Relaxed structures from a DFT study of an adlayer of SiF on Ir(111)

They can include metastable forms and reference structures, such as a clean host or a free molecule. Learned potentials proposed many of the starting structures, and made any amorphous part.

A slab (F10Ir96Si10), relaxed in rev-vdW-DF2 with the first 64 atoms held:
116
Lattice="10.9144 0 0 -5.4572 9.4522 0 0 0 27.5" pbc="T T F"
Ir 1.364 0.788 6
Ir 4.093 0.788 6
Ir 6.822 0.788 6
Ir 9.55 0.788 6
Ir 0 3.151 6
Ir 2.729 3.151 6
Ir 5.457 3.151 6
Ir 8.186 3.151 6
Ir -1.364 5.514 6
Ir 1.364 5.514 6
Ir 4.093 5.514 6
Ir 6.822 5.514 6
Ir -2.729 7.877 6
Ir 0 7.877 6
Ir 2.729 7.877 6
Ir 5.457 7.877 6
Ir 0 0 8.228
Ir 2.729 0 8.228
Ir 5.457 0 8.228
Ir 8.186 0 8.228
Ir -1.364 2.363 8.228
Ir 1.364 2.363 8.228
Ir 4.093 2.363 8.228
Ir 6.822 2.363 8.228
Ir -2.729 4.726 8.228
Ir 0 4.726 8.228
Ir 2.729 4.726 8.228
Ir 5.457 4.726 8.228
Ir -4.093 7.089 8.228
Ir -1.364 7.089 8.228
Ir 1.364 7.089 8.228
Ir 4.093 7.089 8.228
Ir 0 1.575 10.456
Ir 2.729 1.575 10.456
Ir 5.457 1.575 10.456
Ir 8.186 1.575 10.456
Ir -1.364 3.938 10.456
Ir 1.364 3.938 10.456
Ir 4.093 3.938 10.456
Ir 6.822 3.938 10.456
Ir -2.729 6.301 10.456
Ir 0 6.301 10.456
Ir 2.729 6.301 10.456
Ir 5.457 6.301 10.456
Ir -4.093 8.665 10.456
Ir -1.364 8.665 10.456
Ir 1.364 8.665 10.456
Ir 4.093 8.665 10.456
Ir 1.364 0.788 12.684
Ir 4.093 0.788 12.684
Ir 6.822 0.788 12.684
Ir 9.55 0.788 12.684
Ir 0 3.151 12.684
Ir 2.729 3.151 12.684
Ir 5.457 3.151 12.684
Ir 8.186 3.151 12.684
Ir -1.364 5.514 12.684
Ir 1.364 5.514 12.684
Ir 4.093 5.514 12.684
Ir 6.822 5.514 12.684
Ir -2.729 7.877 12.684
Ir 0 7.877 12.684
Ir 2.729 7.877 12.684
Ir 5.457 7.877 12.684
Ir 0 0.002 14.885
Ir -1.365 2.369 14.876
Ir 1.36 2.36 14.855
Ir 4.1 2.363 14.89
Ir 6.828 2.373 14.922
Ir -0.007 4.713 14.917
Ir 2.74 4.731 14.895
Ir 5.464 4.742 14.901
Ir 8.176 4.729 14.894
Ir -1.364 7.081 14.919
Ir 1.366 7.086 14.919
Ir 4.101 7.09 14.889
Ir 6.816 7.075 14.899
Ir 2.723 9.442 14.9
Ir -2.721 9.45 14.884
Ir 0.001 9.451 14.925
Ir 2.768 1.553 17.143
Ir 4.092 3.917 17.073
Ir -4.087 8.693 17.059
Ir 4.111 8.679 17.074
Ir 0.03 1.503 17.186
Ir 8.183 1.538 17.163
Ir -1.323 3.918 17.198
Ir 1.397 3.923 17.167
Ir 6.833 3.916 17.239
Ir -2.692 6.324 17.192
Ir 2.743 6.287 17.216
Ir 5.473 1.614 17.312
Ir 0.009 6.264 17.267
Ir -1.382 8.639 17.29
Ir 1.405 8.635 17.354
Ir 5.457 6.316 17.533
Si 1.446 2.319 18.845
Si 4.004 0.846 18.935
Si 9.564 2.236 18.862
Si 5.311 4.396 18.925
Si -2.625 4.762 18.885
Si 1.449 5.385 18.909
Si -3.861 7.414 18.905
Si 3.865 7.388 18.92
Si 6.923 0.848 18.958
Si -0.069 7.785 18.98
F 1.498 2.339 20.439
F 3.897 0.91 20.526
F 7.001 0.954 20.549
F 9.556 2.153 20.459
F 5.254 4.245 20.516
F -2.573 4.834 20.484
F 1.509 5.29 20.501
F 3.729 7.464 20.51
F -3.723 7.567 20.489
F -0.176 7.707 20.574

A slab (F10Ir96Si10), relaxed in rev-vdW-DF2 with the first 64 atoms held:
116
Lattice="10.9144 0 0 -5.4572 9.4522 0 0 0 27.5" pbc="T T F"
Ir 1.364 0.788 6
Ir 4.093 0.788 6
Ir 6.822 0.788 6
Ir 9.55 0.788 6
Ir 0 3.151 6
Ir 2.729 3.151 6
Ir 5.457 3.151 6
Ir 8.186 3.151 6
Ir -1.364 5.514 6
Ir 1.364 5.514 6
Ir 4.093 5.514 6
Ir 6.822 5.514 6
Ir -2.729 7.877 6
Ir 0 7.877 6
Ir 2.729 7.877 6
Ir 5.457 7.877 6
Ir 0 0 8.228
Ir 2.729 0 8.228
Ir 5.457 0 8.228
Ir 8.186 0 8.228
Ir -1.364 2.363 8.228
Ir 1.364 2.363 8.228
Ir 4.093 2.363 8.228
Ir 6.822 2.363 8.228
Ir -2.729 4.726 8.228
Ir 0 4.726 8.228
Ir 2.729 4.726 8.228
Ir 5.457 4.726 8.228
Ir -4.093 7.089 8.228
Ir -1.364 7.089 8.228
Ir 1.364 7.089 8.228
Ir 4.093 7.089 8.228
Ir 0 1.575 10.456
Ir 2.729 1.575 10.456
Ir 5.457 1.575 10.456
Ir 8.186 1.575 10.456
Ir -1.364 3.938 10.456
Ir 1.364 3.938 10.456
Ir 4.093 3.938 10.456
Ir 6.822 3.938 10.456
Ir -2.729 6.301 10.456
Ir 0 6.301 10.456
Ir 2.729 6.301 10.456
Ir 5.457 6.301 10.456
Ir -4.093 8.665 10.456
Ir -1.364 8.665 10.456
Ir 1.364 8.665 10.456
Ir 4.093 8.665 10.456
Ir 1.364 0.788 12.684
Ir 4.093 0.788 12.684
Ir 6.822 0.788 12.684
Ir 9.55 0.788 12.684
Ir 0 3.151 12.684
Ir 2.729 3.151 12.684
Ir 5.457 3.151 12.684
Ir 8.186 3.151 12.684
Ir -1.364 5.514 12.684
Ir 1.364 5.514 12.684
Ir 4.093 5.514 12.684
Ir 6.822 5.514 12.684
Ir -2.729 7.877 12.684
Ir 0 7.877 12.684
Ir 2.729 7.877 12.684
Ir 5.457 7.877 12.684
Ir 5.46 0.006 14.91
Ir 1.357 2.359 14.861
Ir 4.096 2.366 14.896
Ir 6.832 2.357 14.935
Ir 9.548 2.359 14.887
Ir -2.73 4.728 14.876
Ir -0.002 4.712 14.912
Ir 2.729 4.727 14.892
Ir 5.471 4.74 14.911
Ir -4.093 7.091 14.873
Ir -1.364 7.079 14.912
Ir 1.371 7.087 14.913
Ir 4.098 7.094 14.896
Ir 2.73 9.449 14.888
Ir 5.434 9.45 14.922
Ir -2.719 9.451 14.881
Ir 4.117 3.943 17.101
Ir -4.084 8.694 17.052
Ir 0.041 1.517 17.191
Ir 2.77 1.539 17.16
Ir 8.167 1.559 17.191
Ir -1.329 3.937 17.174
Ir 1.406 3.908 17.183
Ir 6.833 3.921 17.226
Ir -2.691 6.322 17.168
Ir 2.751 6.252 17.213
Ir 1.339 8.639 17.179
Ir 0.012 6.252 17.274
Ir 5.495 6.28 17.265
Ir -1.374 8.641 17.271
Ir 4.124 8.654 17.31
Ir 5.49 1.597 17.365
Si 8.051 0.005 18.901
Si -1.336 2.331 18.861
Si 1.46 2.299 18.865
Si 5.385 3.373 18.93
Si -2.66 4.783 18.87
Si 1.439 5.379 18.918
Si 4.102 6.97 18.941
Si -3.959 7.345 18.852
Si -0.002 7.827 18.931
Si 4.016 0.787 18.952
F -3.857 7.471 20.444
F 7.902 0.024 20.493
F 3.866 0.77 20.542
F -1.323 2.323 20.464
F 1.529 2.318 20.459
F 5.437 3.51 20.523
F -2.622 4.851 20.466
F 1.475 5.277 20.509
F 4.051 6.864 20.535
F -0.002 7.822 20.528

A slab (F11Ir96Si11), relaxed in rev-vdW-DF2 with the first 64 atoms held:
118
Lattice="10.9144 0 0 -5.4572 9.4522 0 0 0 27.5" pbc="T T F"
Ir 1.364 0.788 6
Ir 4.093 0.788 6
Ir 6.822 0.788 6
Ir 9.55 0.788 6
Ir 0 3.151 6
Ir 2.729 3.151 6
Ir 5.457 3.151 6
Ir 8.186 3.151 6
Ir -1.364 5.514 6
Ir 1.364 5.514 6
Ir 4.093 5.514 6
Ir 6.822 5.514 6
Ir -2.729 7.877 6
Ir 0 7.877 6
Ir 2.729 7.877 6
Ir 5.457 7.877 6
Ir 0 0 8.228
Ir 2.729 0 8.228
Ir 5.457 0 8.228
Ir 8.186 0 8.228
Ir -1.364 2.363 8.228
Ir 1.364 2.363 8.228
Ir 4.093 2.363 8.228
Ir 6.822 2.363 8.228
Ir -2.729 4.726 8.228
Ir 0 4.726 8.228
Ir 2.729 4.726 8.228
Ir 5.457 4.726 8.228
Ir -4.093 7.089 8.228
Ir -1.364 7.089 8.228
Ir 1.364 7.089 8.228
Ir 4.093 7.089 8.228
Ir 0 1.575 10.456
Ir 2.729 1.575 10.456
Ir 5.457 1.575 10.456
Ir 8.186 1.575 10.456
Ir -1.364 3.938 10.456
Ir 1.364 3.938 10.456
Ir 4.093 3.938 10.456
Ir 6.822 3.938 10.456
Ir -2.729 6.301 10.456
Ir 0 6.301 10.456
Ir 2.729 6.301 10.456
Ir 5.457 6.301 10.456
Ir -4.093 8.665 10.456
Ir -1.364 8.665 10.456
Ir 1.364 8.665 10.456
Ir 4.093 8.665 10.456
Ir 1.364 0.788 12.684
Ir 4.093 0.788 12.684
Ir 6.822 0.788 12.684
Ir 9.55 0.788 12.684
Ir 0 3.151 12.684
Ir 2.729 3.151 12.684
Ir 5.457 3.151 12.684
Ir 8.186 3.151 12.684
Ir -1.364 5.514 12.684
Ir 1.364 5.514 12.684
Ir 4.093 5.514 12.684
Ir 6.822 5.514 12.684
Ir -2.729 7.877 12.684
Ir 0 7.877 12.684
Ir 2.729 7.877 12.684
Ir 5.457 7.877 12.684
Ir 0.001 0.017 14.909
Ir 2.73 0.003 14.874
Ir -1.36 2.362 14.873
Ir 1.366 2.361 14.901
Ir 4.079 2.35 14.911
Ir 6.835 2.357 14.9
Ir 0.018 4.716 14.91
Ir 2.728 4.723 14.875
Ir 5.46 4.729 14.897
Ir 8.185 4.724 14.899
Ir -4.09 7.085 14.902
Ir -1.362 7.098 14.898
Ir 1.372 7.095 14.882
Ir 4.086 7.081 14.899
Ir 0.003 9.444 14.882
Ir 2.72 9.451 14.885
Ir -0.001 6.282 17.146
Ir 4.122 8.65 17.15
Ir 5.468 1.583 17.153
Ir 8.183 1.61 17.161
Ir 4.136 3.912 17.166
Ir -1.348 3.965 17.177
Ir 2.786 6.288 17.166
Ir -4.111 8.643 17.172
Ir -1.377 8.621 17.161
Ir -0.004 1.569 17.261
Ir 2.75 1.551 17.272
Ir 1.388 3.945 17.267
Ir 6.841 3.923 17.283
Ir -2.711 6.306 17.29
Ir 5.46 6.293 17.291
Ir 1.378 8.656 17.34
Si 5.332 0.089 18.886
Si 8.354 0.065 18.884
Si 9.464 2.484 18.901
Si 5.43 3.053 18.905
Si 2.91 4.739 18.899
Si -1.25 5.518 18.907
Si 1.358 6.911 18.884
Si 5.41 7.954 18.908
Si -2.774 9.286 18.902
Si 1.375 2.353 18.952
Si 6.836 5.503 18.978
F 5.432 0.102 20.481
F 9.333 2.653 20.489
F 5.356 2.95 20.495
F 3.119 4.767 20.487
F -1.128 5.511 20.497
F 1.303 6.984 20.479
F 5.356 8.062 20.498
F -2.856 9.087 20.489
F 2.859 9.422 20.479
F 1.377 2.349 20.555
F 6.836 5.508 20.579

A slab (F11Ir96Si11), relaxed in rev-vdW-DF2 with the first 64 atoms held:
118
Lattice="10.9144 0 0 -5.4572 9.4522 0 0 0 27.5" pbc="T T F"
Ir 1.364 0.788 6
Ir 4.093 0.788 6
Ir 6.822 0.788 6
Ir 9.55 0.788 6
Ir 0 3.151 6
Ir 2.729 3.151 6
Ir 5.457 3.151 6
Ir 8.186 3.151 6
Ir -1.364 5.514 6
Ir 1.364 5.514 6
Ir 4.093 5.514 6
Ir 6.822 5.514 6
Ir -2.729 7.877 6
Ir 0 7.877 6
Ir 2.729 7.877 6
Ir 5.457 7.877 6
Ir 0 0 8.228
Ir 2.729 0 8.228
Ir 5.457 0 8.228
Ir 8.186 0 8.228
Ir -1.364 2.363 8.228
Ir 1.364 2.363 8.228
Ir 4.093 2.363 8.228
Ir 6.822 2.363 8.228
Ir -2.729 4.726 8.228
Ir 0 4.726 8.228
Ir 2.729 4.726 8.228
Ir 5.457 4.726 8.228
Ir -4.093 7.089 8.228
Ir -1.364 7.089 8.228
Ir 1.364 7.089 8.228
Ir 4.093 7.089 8.228
Ir 0 1.575 10.456
Ir 2.729 1.575 10.456
Ir 5.457 1.575 10.456
Ir 8.186 1.575 10.456
Ir -1.364 3.938 10.456
Ir 1.364 3.938 10.456
Ir 4.093 3.938 10.456
Ir 6.822 3.938 10.456
Ir -2.729 6.301 10.456
Ir 0 6.301 10.456
Ir 2.729 6.301 10.456
Ir 5.457 6.301 10.456
Ir -4.093 8.665 10.456
Ir -1.364 8.665 10.456
Ir 1.364 8.665 10.456
Ir 4.093 8.665 10.456
Ir 1.364 0.788 12.684
Ir 4.093 0.788 12.684
Ir 6.822 0.788 12.684
Ir 9.55 0.788 12.684
Ir 0 3.151 12.684
Ir 2.729 3.151 12.684
Ir 5.457 3.151 12.684
Ir 8.186 3.151 12.684
Ir -1.364 5.514 12.684
Ir 1.364 5.514 12.684
Ir 4.093 5.514 12.684
Ir 6.822 5.514 12.684
Ir -2.729 7.877 12.684
Ir 0 7.877 12.684
Ir 2.729 7.877 12.684
Ir 5.457 7.877 12.684
Ir 8.199 0.001 14.906
Ir 10.904 0 14.906
Ir 1.364 2.358 14.909
Ir 4.096 2.359 14.9
Ir 6.83 2.358 14.909
Ir 9.55 2.357 14.867
Ir 0.009 4.723 14.877
Ir 2.737 4.721 14.909
Ir 5.453 4.72 14.906
Ir 8.185 4.72 14.875
Ir -4.094 7.102 14.897
Ir -1.36 7.109 14.876
Ir 1.371 7.1 14.896
Ir 4.096 7.101 14.889
Ir -2.725 9.446 14.892
Ir -0.001 9.444 14.891
Ir -1.35 3.958 17.043
Ir -2.723 6.255 17.144
Ir 0.021 1.602 17.209
Ir 2.728 1.583 17.178
Ir 5.488 1.588 17.165
Ir 8.195 1.601 17.24
Ir 0.023 6.253 17.16
Ir 2.717 6.253 17.161
Ir 5.498 6.253 17.164
Ir -4.085 8.636 17.172
Ir 1.387 8.635 17.164
Ir 1.345 3.91 17.295
Ir 6.872 3.912 17.292
Ir 4.108 3.922 17.394
Ir -1.348 8.624 17.363
Ir 4.109 8.593 17.397
Si 0.102 0.076 18.942
Si 2.652 0.066 18.922
Si 5.57 0.075 18.914
Si -1.337 2.642 18.861
Si 1.336 5.579 18.909
Si 6.883 5.579 18.904
Si 4.108 6.734 18.895
Si -1.356 6.803 18.884
Si 8.113 0.058 18.952
Si 2.647 3.044 18.976
Si 5.572 3.043 18.971
F 0.017 0.001 20.542
F 2.779 0.017 20.517
F 5.445 0.026 20.51
F -1.327 2.786 20.457
F 1.324 5.707 20.501
F 6.891 5.71 20.496
F 4.111 6.675 20.488
F -1.353 6.758 20.477
F 2.751 9.422 20.55
F 2.542 2.935 20.568
F 5.676 2.932 20.563

A slab (F11Ir96Si11), relaxed in rev-vdW-DF2 with the first 64 atoms held:
118
Lattice="10.9144 0 0 -5.4572 9.4522 0 0 0 27.5" pbc="T T F"
Ir 1.364 0.788 6
Ir 4.093 0.788 6
Ir 6.822 0.788 6
Ir 9.55 0.788 6
Ir 0 3.151 6
Ir 2.729 3.151 6
Ir 5.457 3.151 6
Ir 8.186 3.151 6
Ir -1.364 5.514 6
Ir 1.364 5.514 6
Ir 4.093 5.514 6
Ir 6.822 5.514 6
Ir -2.729 7.877 6
Ir 0 7.877 6
Ir 2.729 7.877 6
Ir 5.457 7.877 6
Ir 0 0 8.228
Ir 2.729 0 8.228
Ir 5.457 0 8.228
Ir 8.186 0 8.228
Ir -1.364 2.363 8.228
Ir 1.364 2.363 8.228
Ir 4.093 2.363 8.228
Ir 6.822 2.363 8.228
Ir -2.729 4.726 8.228
Ir 0 4.726 8.228
Ir 2.729 4.726 8.228
Ir 5.457 4.726 8.228
Ir -4.093 7.089 8.228
Ir -1.364 7.089 8.228
Ir 1.364 7.089 8.228
Ir 4.093 7.089 8.228
Ir 0 1.575 10.456
Ir 2.729 1.575 10.456
Ir 5.457 1.575 10.456
Ir 8.186 1.575 10.456
Ir -1.364 3.938 10.456
Ir 1.364 3.938 10.456
Ir 4.093 3.938 10.456
Ir 6.822 3.938 10.456
Ir -2.729 6.301 10.456
Ir 0 6.301 10.456
Ir 2.729 6.301 10.456
Ir 5.457 6.301 10.456
Ir -4.093 8.665 10.456
Ir -1.364 8.665 10.456
Ir 1.364 8.665 10.456
Ir 4.093 8.665 10.456
Ir 1.364 0.788 12.684
Ir 4.093 0.788 12.684
Ir 6.822 0.788 12.684
Ir 9.55 0.788 12.684
Ir 0 3.151 12.684
Ir 2.729 3.151 12.684
Ir 5.457 3.151 12.684
Ir 8.186 3.151 12.684
Ir -1.364 5.514 12.684
Ir 1.364 5.514 12.684
Ir 4.093 5.514 12.684
Ir 6.822 5.514 12.684
Ir -2.729 7.877 12.684
Ir 0 7.877 12.684
Ir 2.729 7.877 12.684
Ir 5.457 7.877 12.684
Ir 10.913 -0.001 14.895
Ir 1.354 2.349 14.872
Ir -1.36 2.359 14.887
Ir 4.101 2.359 14.884
Ir 6.828 2.365 14.917
Ir -0.006 4.717 14.89
Ir 2.738 4.732 14.878
Ir 5.464 4.74 14.898
Ir 8.177 4.728 14.871
Ir -1.364 7.085 14.902
Ir 1.369 7.091 14.902
Ir 4.107 7.09 14.897
Ir 6.813 7.079 14.899
Ir 2.734 9.445 14.91
Ir -2.731 9.45 14.891
Ir 0.001 9.451 14.914
Ir 4.086 3.91 17.062
Ir -1.325 3.957 17.142
Ir 1.402 3.96 17.131
Ir -4.049 8.672 17.138
Ir 8.174 1.549 17.181
Ir 2.793 1.567 17.157
Ir 6.844 3.909 17.206
Ir -2.675 6.319 17.156
Ir 2.725 6.281 17.19
Ir 4.066 8.646 17.18
Ir 0.041 1.589 17.332
Ir 5.479 1.623 17.349
Ir 0.001 6.29 17.258
Ir -1.373 8.648 17.267
Ir 1.385 8.648 17.309
Ir 5.464 6.258 17.541
Si 9.447 2.423 18.886
Si 1.607 2.498 18.866
Si 5.328 4.286 18.912
Si -2.641 4.765 18.866
Si 1.4 5.417 18.897
Si -3.794 7.252 18.933
Si 5.476 9.345 18.889
Si 4.014 0.816 18.952
Si 6.932 0.806 18.971
Si 3.845 7.163 18.964
Si -0.063 7.815 18.975
F 0.043 0.011 20.488
F 3.854 0.864 20.542
F 9.534 2.369 20.481
F 1.599 2.518 20.459
F 5.299 4.12 20.504
F -2.587 4.858 20.466
F 1.436 5.311 20.489
F 3.638 7.197 20.548
F -3.505 7.414 20.498
F 7.073 0.88 20.562
F -0.175 7.704 20.568

A slab (F11Ir96Si11), relaxed in rev-vdW-DF2 with the first 64 atoms held:
118
Lattice="10.9144 0 0 -5.4572 9.4522 0 0 0 27.5" pbc="T T F"
Ir 1.364 0.788 6
Ir 4.093 0.788 6
Ir 6.822 0.788 6
Ir 9.55 0.788 6
Ir 0 3.151 6
Ir 2.729 3.151 6
Ir 5.457 3.151 6
Ir 8.186 3.151 6
Ir -1.364 5.514 6
Ir 1.364 5.514 6
Ir 4.093 5.514 6
Ir 6.822 5.514 6
Ir -2.729 7.877 6
Ir 0 7.877 6
Ir 2.729 7.877 6
Ir 5.457 7.877 6
Ir 0 0 8.228
Ir 2.729 0 8.228
Ir 5.457 0 8.228
Ir 8.186 0 8.228
Ir -1.364 2.363 8.228
Ir 1.364 2.363 8.228
Ir 4.093 2.363 8.228
Ir 6.822 2.363 8.228
Ir -2.729 4.726 8.228
Ir 0 4.726 8.228
Ir 2.729 4.726 8.228
Ir 5.457 4.726 8.228
Ir -4.093 7.089 8.228
Ir -1.364 7.089 8.228
Ir 1.364 7.089 8.228
Ir 4.093 7.089 8.228
Ir 0 1.575 10.456
Ir 2.729 1.575 10.456
Ir 5.457 1.575 10.456
Ir 8.186 1.575 10.456
Ir -1.364 3.938 10.456
Ir 1.364 3.938 10.456
Ir 4.093 3.938 10.456
Ir 6.822 3.938 10.456
Ir -2.729 6.301 10.456
Ir 0 6.301 10.456
Ir 2.729 6.301 10.456
Ir 5.457 6.301 10.456
Ir -4.093 8.665 10.456
Ir -1.364 8.665 10.456
Ir 1.364 8.665 10.456
Ir 4.093 8.665 10.456
Ir 1.364 0.788 12.684
Ir 4.093 0.788 12.684
Ir 6.822 0.788 12.684
Ir 9.55 0.788 12.684
Ir 0 3.151 12.684
Ir 2.729 3.151 12.684
Ir 5.457 3.151 12.684
Ir 8.186 3.151 12.684
Ir -1.364 5.514 12.684
Ir 1.364 5.514 12.684
Ir 4.093 5.514 12.684
Ir 6.822 5.514 12.684
Ir -2.729 7.877 12.684
Ir 0 7.877 12.684
Ir 2.729 7.877 12.684
Ir 5.457 7.877 12.684
Ir 0.004 0.001 14.9
Ir 1.35 2.354 14.911
Ir 4.094 2.358 14.894
Ir 6.822 2.368 14.875
Ir 9.547 2.358 14.865
Ir -2.714 4.724 14.899
Ir 0.002 4.731 14.888
Ir 2.732 4.733 14.901
Ir 5.458 4.722 14.894
Ir -4.086 7.111 14.906
Ir -1.35 7.1 14.908
Ir 1.355 7.083 14.893
Ir 4.095 7.087 14.867
Ir -2.723 9.449 14.902
Ir -0.011 9.436 14.894
Ir 2.742 9.425 14.902
Ir 8.167 1.539 17.051
Ir 2.722 1.602 17.184
Ir 5.502 1.62 17.151
Ir -1.391 3.913 17.168
Ir 1.403 3.913 17.166
Ir -2.721 6.291 17.151
Ir 2.784 6.254 17.151
Ir 5.514 6.275 17.156
Ir -4.091 8.658 17.238
Ir 1.433 8.69 17.167
Ir -0.015 1.591 17.277
Ir 4.112 3.944 17.314
Ir 6.877 3.924 17.297
Ir 4.084 8.651 17.258
Ir 0.028 6.266 17.361
Ir -1.332 8.707 17.411
Si 2.627 0.153 18.95
Si 5.746 0.194 18.902
Si 9.216 2.33 18.873
Si 2.668 3.155 18.927
Si 0.02 4.481 18.893
Si 6.881 5.589 18.903
Si 4.19 6.923 18.885
Si -1.499 7 18.948
Si 1.558 7.146 18.887
Si 10.856 0.023 18.962
Si 5.529 3.094 18.952
F 2.764 0.211 20.544
F 5.799 0.239 20.496
F 8.973 2.396 20.457
F 5.563 3.031 20.549
F 2.56 3.159 20.52
F 0.058 4.511 20.491
F 6.905 5.675 20.497
F 4.271 6.728 20.473
F -1.497 6.977 20.541
F 1.484 7.1 20.486
F 5.329 9.45 20.566

A slab (F12Ir96Si12), relaxed in rev-vdW-DF2 with the first 64 atoms held:
120
Lattice="10.9144 0 0 -5.4572 9.4522 0 0 0 27.5" pbc="T T F"
Ir 1.364 0.788 6
Ir 4.093 0.788 6
Ir 6.822 0.788 6
Ir 9.55 0.788 6
Ir 0 3.151 6
Ir 2.729 3.151 6
Ir 5.457 3.151 6
Ir 8.186 3.151 6
Ir -1.364 5.514 6
Ir 1.364 5.514 6
Ir 4.093 5.514 6
Ir 6.822 5.514 6
Ir -2.729 7.877 6
Ir 0 7.877 6
Ir 2.729 7.877 6
Ir 5.457 7.877 6
Ir 0 0 8.228
Ir 2.729 0 8.228
Ir 5.457 0 8.228
Ir 8.186 0 8.228
Ir -1.364 2.363 8.228
Ir 1.364 2.363 8.228
Ir 4.093 2.363 8.228
Ir 6.822 2.363 8.228
Ir -2.729 4.726 8.228
Ir 0 4.726 8.228
Ir 2.729 4.726 8.228
Ir 5.457 4.726 8.228
Ir -4.093 7.089 8.228
Ir -1.364 7.089 8.228
Ir 1.364 7.089 8.228
Ir 4.093 7.089 8.228
Ir 0 1.575 10.456
Ir 2.729 1.575 10.456
Ir 5.457 1.575 10.456
Ir 8.186 1.575 10.456
Ir -1.364 3.938 10.456
Ir 1.364 3.938 10.456
Ir 4.093 3.938 10.456
Ir 6.822 3.938 10.456
Ir -2.729 6.301 10.456
Ir 0 6.301 10.456
Ir 2.729 6.301 10.456
Ir 5.457 6.301 10.456
Ir -4.093 8.665 10.456
Ir -1.364 8.665 10.456
Ir 1.364 8.665 10.456
Ir 4.093 8.665 10.456
Ir 1.364 0.788 12.684
Ir 4.093 0.788 12.684
Ir 6.822 0.788 12.684
Ir 9.55 0.788 12.684
Ir 0 3.151 12.684
Ir 2.729 3.151 12.684
Ir 5.457 3.151 12.684
Ir 8.186 3.151 12.684
Ir -1.364 5.514 12.684
Ir 1.364 5.514 12.684
Ir 4.093 5.514 12.684
Ir 6.822 5.514 12.684
Ir -2.729 7.877 12.684
Ir 0 7.877 12.684
Ir 2.729 7.877 12.684
Ir 5.457 7.877 12.684
Ir 0.008 0.005 14.887
Ir 8.181 0.003 14.888
Ir -1.349 2.372 14.911
Ir 1.358 2.366 14.909
Ir 4.094 2.367 14.891
Ir 6.82 2.369 14.889
Ir 0 4.709 14.911
Ir 2.729 4.716 14.887
Ir 5.459 4.742 14.892
Ir 8.183 4.728 14.896
Ir -1.37 7.087 14.889
Ir 1.36 7.092 14.888
Ir 4.105 7.082 14.877
Ir 6.809 7.079 14.892
Ir -2.731 9.449 14.891
Ir 0.004 9.45 14.915
Ir 4.162 3.925 17.143
Ir 6.829 3.918 17.127
Ir -2.707 6.305 17.127
Ir 2.738 6.32 17.066
Ir -4.047 8.611 17.143
Ir 4.081 8.647 17.066
Ir 2.784 1.544 17.162
Ir 8.169 1.541 17.161
Ir 0.022 6.333 17.161
Ir 5.471 1.598 17.264
Ir -1.333 3.92 17.34
Ir -1.377 8.641 17.264
Ir 0.04 1.475 17.368
Ir 1.471 3.954 17.368
Ir 1.428 8.628 17.512
Ir 5.042 6.541 18.62
Si 4.035 0.821 18.938
Si 9.447 2.219 18.934
Si 1.54 2.261 18.945
Si 8.051 4.804 18.878
Si 0.073 4.887 18.934
Si 6.862 0.982 18.989
Si 3.135 5 18.951
Si -0.148 7.745 18.989
Si 3.048 7.692 19.039
Si 5.423 8.963 18.951
Si 5.525 4.295 19.058
Si -3.686 7.246 19.058
F 5.513 3.442 20.424
F -2.953 7.683 20.424
F 3.951 0.87 20.529
F 1.547 2.258 20.533
F 9.446 2.284 20.523
F 8.175 4.732 20.48
F 2.733 4.772 20.491
F 0.016 4.856 20.523
F 5.42 9.425 20.491
F 6.935 1.047 20.577
F -0.168 7.649 20.577
F 2.663 7.915 20.581
